Relaxed structures: amorphous In82W18 oxide

A learned potential made each cell by melting and quenching, and DFT then relaxed it at 0 K.

A cell of the glass, with its volume free (In30O66W7), relaxed in r2SCAN+rVV10:
103
Lattice="11.1035 0 0 0 11.1035 0 0 0 11.1035" pbc="T T T"
In 4.519 3.778 0.064
O 7.356 3.444 0.168
In 5.291 0.084 0.569
O 10.143 11.05 0.72
O 7.729 6.624 0.819
In 10.439 7.954 0.751
W 3.903 6.947 1.01
O 3.088 5.256 1.117
In 1.435 3.887 1.268
In 8.211 10.54 1.403
O 7.025 1.154 1.458
O 2.558 7.898 1.709
O 6.219 9.726 1.827
O 8.779 8.575 1.886
O 9.271 2.248 1.966
W 7.378 2.884 2.012
O 5.598 3.697 1.968
O 4.187 1.308 2.104
O 1.484 1.917 2.246
O 5.073 7.026 2.363
O 8.261 4.492 2.503
In 10.645 0.818 2.763
In 7.22 6.439 2.772
O 11.038 8.289 2.831
O 0.581 4.745 3.019
W 2.779 0.797 3.077
O 1.2 10.759 3.131
O 3.554 10.135 3.246
In 1.853 8.805 3.549
O 9.193 10.489 3.463
O 2.979 4.27 3.618
O 9.177 6.66 3.742
O 6.954 2.513 3.779
W 9.333 8.553 3.812
In 5.594 9.554 3.78
In 9.744 4.565 3.923
In 5.02 3.977 3.968
O 7.431 8.376 4.17
O 10.666 2.324 4.346
O 6.275 5.569 4.383
W 1.69 5.173 4.611
O 2.285 6.91 4.615
O 2.937 1.422 4.741
O 5.808 11.026 5.2
O 11.1 5.271 5.42
O 10.221 8.78 5.363
O 4.994 8.403 5.489
In 6.722 1.692 5.702
O 8.919 3.602 5.682
O 2.137 9.476 5.665
O 5.168 3.108 5.818
In 6.401 6.897 5.938
W 10.192 2.021 6.082
O 2.356 4.556 6.138
O 8.783 0.959 6.216
O 0.369 0.735 6.355
In 3.198 7.73 6.478
In 2.474 0.54 6.654
O 8.267 6.655 6.715
In 0.407 9.422 6.891
O 4.558 6.055 6.983
In 5.426 10.031 7.033
In 9.387 4.964 7.24
In 3.976 3.892 7.291
O 10.667 3.138 7.513
O 7.26 9.314 7.55
O 6.604 1.176 7.713
O 4.085 0.212 7.849
O 1.434 7.676 7.783
O 2.555 2.385 7.919
O 9.886 9.847 8.146
O 4.272 8.511 8.171
In 8.693 7.941 8.325
O 1.633 10.398 8.377
O 10.348 6.447 8.56
In 8.015 10.928 8.59
O 8.095 4.29 8.745
O 1.643 5.077 8.802
O 5.132 4.117 8.988
In 4.838 6.559 9.039
In 6.811 2.628 9.188
In 0.968 3.133 9.18
O 6.89 7.072 9.251
W 0.969 6.624 9.369
In 3.299 1.259 9.582
O 8.607 1.509 9.555
In 2.923 9.164 9.649
In 11.045 10.431 9.837
O 0.495 1.272 9.931
O 2.849 6.985 10.016
O 9.065 8.548 10.333
O 5.191 1.834 10.427
In 7.473 5.353 10.382
O 0.827 8.626 10.352
O 6.985 10.386 10.5
O 2.626 2.991 10.749
O 3.38 10.755 10.879
In 9.888 2.02 11.024
O 10.988 3.738 10.958
O 5.245 5.743 10.986
O 0.327 6.279 11.044
O 4.754 8.252 11.022
In 6.938 8.35 11.009

A cell of the glass, with its volume free (In30O66W7), relaxed in r2SCAN+rVV10:
103
Lattice="11.0645 0 0 0 11.0645 0 0 0 11.0645" pbc="T T T"
O 7.926 6.909 0.082
In 9.466 3.209 0.182
W 7.833 0.271 0.35
O 5.078 3.826 0.414
In 0.453 6.387 0.369
O 5.127 7.026 0.49
O 3.999 1.445 0.618
O 6.758 1.736 0.552
In 3.02 3.48 0.708
O 7.764 4.173 0.934
O 6.493 10.099 1.05
O 10.342 4.872 1.252
O 2.044 5.226 1.26
In 3.099 7.05 1.496
O 2.172 0.018 1.767
In 6.511 8.07 1.783
In 4.701 10.925 1.836
O 1.009 7.624 1.91
O 8.623 0.491 1.963
O 10.448 2.371 2.034
In 8.666 5.898 2.045
O 4.214 8.835 2.046
In 6.296 3.264 2.143
O 6.632 5.999 2.354
O 2.281 2.844 2.604
O 8.618 8.055 2.669
O 10.763 10.331 2.831
In 0.666 4.222 2.853
O 5.754 1.387 3.064
W 10.197 0.938 3.17
In 10.752 8.239 3.302
O 3.899 6.709 3.454
O 5.13 4.038 3.637
O 10.202 5.969 3.693
O 8.114 4.148 3.797
O 6.037 8.151 3.876
O 4.436 10.373 3.939
W 4.004 8.46 4.048
O 2.203 8.854 4.045
In 2.275 -0.001 4.081
In 3.344 3.377 4.335
O 2.013 4.978 4.313
In 5.861 5.866 4.271
O 0.628 1.238 4.37
O 9.15 1.272 4.529
In 7.895 8.701 4.711
O 7.075 10.685 4.725
W 5.815 0.851 4.903
O 3.785 1.436 4.897
O 10.654 3.735 4.867
W 9.131 4.982 4.998
O 9.966 8.829 5.147
O 8 6.464 5.239
O 6.644 2.209 5.662
O 4.334 8.115 5.778
O 2.272 10.473 6.138
In 10.675 2.032 6.212
In 1.305 5.011 6.176
O 5.688 5.445 6.267
O 10.499 6.033 6.415
O 5.194 0.216 6.636
O 8.624 4.147 6.602
O 2.989 3.205 6.734
O 7.188 8.714 6.696
In 3.214 1.007 7.03
In 10.285 8.059 7.018
In 2.757 8.682 7.039
O 2.893 6.051 7.129
O 9.165 1.226 7.443
In 6.687 6.86 7.401
O 0.308 3.695 7.498
In 7.65 2.575 7.727
In 4.433 4.543 7.721
O 0.838 1.131 7.755
O 1.082 7.945 7.914
In 6.275 10.066 7.978
In 9.853 5.006 8.277
O 4.357 9.138 8.26
O 5.79 3.041 8.412
O 8.693 6.856 8.353
O 9.456 9.374 8.453
In 1.702 2.827 8.825
In 10.357 0.172 8.882
O 5.551 6.007 8.955
In 2.049 6.207 8.984
O 3.32 1.233 9.137
O 8.691 3.693 9.357
O 6.787 8.487 9.42
O 6.759 0.38 9.516
O 3.055 4.291 9.478
O 0.331 5.26 9.668
W 8.648 8.145 9.861
In 5.225 1.885 10.013
In 4.534 8.265 10.047
O 0.906 10.674 10.212
O 10.282 7.708 10.443
O 9.305 1.153 10.535
O 2.583 7.427 10.517
In 6.297 5.395 10.826
O 8.655 9.724 10.845
O 3.663 10.144 10.79
O 1.552 2.135 10.857
W 2.331 0.308 11.036

A cell of the glass, with its volume free (In30O63W6), relaxed in r2SCAN+rVV10:
99
Lattice="11.0366 0 0 0 11.0366 0 0 0 11.0366" pbc="T T T"
O 8.801 1.243 0.032
O 0.317 2.086 0.407
O 1.454 7.406 0.362
In 5.777 8.44 0.427
O 0.816 10.454 0.532
O 3.021 3.087 0.882
In 2.877 10.085 0.917
W 7.144 2.509 1.02
In 10.973 8.525 1.1
W 3.13 6.786 1.189
In 10.184 0.491 1.41
In 1.205 3.919 1.42
O 4.928 6.536 1.395
O 9.223 9.63 1.441
O 5.721 3.54 1.525
O 4.001 0.371 1.926
O 6.75 0.965 1.875
O 8.468 2.972 2.18
O 10.019 6.935 2.176
O 3.022 8.38 2.22
O 2.316 5.663 2.381
O 6.252 9.037 2.367
In 3.803 2.413 2.638
In 8.146 8.297 2.648
O 0.652 9.336 3.024
O 1.798 3.227 3.336
O 10.385 4.381 3.252
O 7.912 6.25 3.314
O 10.07 0.97 3.44
In 5.4 10.714 3.37
W 9.988 6.041 3.766
O 4.404 4.213 3.883
In 6.251 5.199 3.917
In 8.189 1.961 4.071
In 2.106 8.331 4.159
O 4.231 1.298 4.355
O 0.584 6.516 4.377
In 0.223 2.593 4.483
In 2.535 5.055 4.522
O 9.265 8.242 4.459
O 7.028 0.337 4.614
O 3.938 9.616 4.614
In 10.566 10.121 4.553
O 6.811 3.345 4.676
O 3.307 6.896 5.006
O 1.017 0.963 5.52
O 9.216 5.61 5.547
In 4.998 2.79 5.552
O 9.461 2.474 5.734
O 6.172 6.368 5.704
In 2.93 0.042 5.833
O 1.233 9.407 5.796
O 2.833 3.562 6.005
In 4.747 8.179 6.012
O 0.253 4.107 6.055
In 8.067 7.399 6.069
O 6.697 8.959 6.184
O 9.566 10.597 6.329
In 7.5 10.763 6.547
W 9.706 4.278 6.995
In 10.682 1.196 7.147
O 3.896 1.488 7.057
O 7.856 4.239 7.348
O 5.019 3.777 7.378
O 3.957 9.927 7.389
O 9.563 7.867 7.521
In 0.17 9.053 7.558
W 2.903 3.226 7.835
In 5.748 5.726 7.754
O 4.451 7.263 7.863
O 6.808 0.98 8.067
O 1.455 2.142 8.216
O 9.832 2.752 8.295
O 10.323 5.328 8.281
O 7.485 6.858 8.274
O 2.273 4.768 8.421
O 1.505 7.822 8.512
O 0.107 10.836 8.614
In 4.672 0.498 8.807
In 6.778 3.129 8.78
In 3.34 8.641 8.901
O 8.43 9.658 8.99
O 3.833 2.594 9.344
W 8.595 7.886 9.299
O 5.865 4.855 9.643
In 0.966 6.167 9.626
O 3.01 10.791 9.907
In 1.269 0.837 9.965
In 7.452 0.098 10.069
O 10.177 7.555 10.119
O 5.744 10.048 10.06
In 9.926 3.229 10.335
O 6.167 1.849 10.42
O 7.965 3.628 10.643
O 3.019 5.694 10.711
In 4.42 4.085 10.803
O 7.605 7.747 10.849
O 0.135 4.768 10.943
O 3.793 8.358 10.908
